Crystal record: AgSiAs (R3m)

This crystal was modelled from AgSiP (R3m; itself a constructed crystal) by replacing P by As.

Method
We optimised the atoms and lattice with plane-wave r2SCAN in VASP, keeping the symmetry. We then ran G0W0@HSE06 (VASP) on the result.

Computing times, on virtual CPUs of a shared Intel Xeon server
Method | k-points | One run
r2SCAN (VASP) | 12×12×12 | 2 min on 1 CPU
r2SCAN+D4 (VASP) | 12×12×12 | 3.1 min on 1 CPU
HSE06 (VASP) | 7×7×7 | 4.5 min on 12 CPUs
DD-r2SCANH (VASP) | 7×7×7 | 2.6 min on 8 CPUs
G0W0@HSE06 (VASP) | 4×4×4 | 6.7 min on 16 CPUs
RPA@r2SCAN (VASP) | n/a | 46 min on 8 CPUs
One run is the wall time to compute the 3-atom cell from scratch, at fixed geometry with those k-points, plus any analysis of its bands, orbitals and charges, which differs between methods. One run of DD-r2SCANH (VASP) leaves out the run for its permittivity. The RPA's time for a cell covers about twenty starts of its program, on the primitive cell and several k-meshes, which count as one run.

The G0W0@HSE06 k-mesh misses a band edge, which was reached by a step of 0.61 eV along the r2SCAN bands. A mobility here is the drift mobility that phonons alone allow, with no impurities, defects or alloy disorder; a Hall mobility can be 0.6 to 2 times that. It is from the Boltzmann equation at the r2SCAN geometry, with bands fitted to a separate HSE06 run and spin–orbit coupling added. The phonons and couplings are PBEsol's, as the program for them takes no meta-GGA. The phonons are adjusted to match the speeds of sound and zone-centre vibrations of r2SCAN (VASP), and PBEsol's permittivity is lowered by a rule tuned to measured ones. In tests with r2SCAN the mobility was 0.7 to 1.2 times the highest measured one for the purest crystals (Si, Ge, GaAs and InP). Across 33 crystals this ratio was typically 1.3, as it was with PBEsol, and between 0.8 and 5 in four cases out of five. A change of under about 10% can be numerical. For holes, two kinds of valley lie so close in energy that HSE06's usual error could change the mobility greatly.

Properties
Method | Band gap (eV) | Formation energy (eV/atom) | Volume per atom (Å³) | Electron mobility at 300 K (mean over directions), in cm²/(V s)
r2SCAN | 0.97 | 0.049 | 23.01 | 1707
G0W0@HSE06 | 1.38 | n/a | n/a | n/a

In r2SCAN the gap is indirect; the valence edge is mainly As p and Si p. With a denser mesh of phonons and another sample of states, r2SCAN gives an electron mobility at 300 K (mean over directions) of 1880 cm²/(V s). PBEsol in the program Quantum ESPRESSO disagrees on the band gap, giving 0.40 eV. vdW-DF3-opt2 typically makes a semiconductor's gap 1.2 eV too narrow. VdW-DF3-opt2 in the program Quantum ESPRESSO disagrees on the band gap, giving 0.54 eV.

Stability
At 0 K, r2SCAN finds no imaginary vibration at the zone centre. In r2SCAN it is unstable against its elements. The RPA's numerical error is about 5 meV per atom in a crystal with a clear gap and 15 in one without, or at times three times that, so it doesn't resolve smaller differences. In RPA@r2SCAN (VASP), at the r2SCAN geometry, this crystal's formation energy from the elements is 0.086 eV/atom.

Structure
The crystal is trigonal (R3m). Its primitive cell in extended XYZ format, in Å:
3
Lattice="3.6279 0 0 -1.8139 -3.1418 0 0 2.0945 -6.0558" pbc="T T T"
Si 0 0 -2.445
As 1.814 -1.047 -3.562
Ag 0 0 -0.038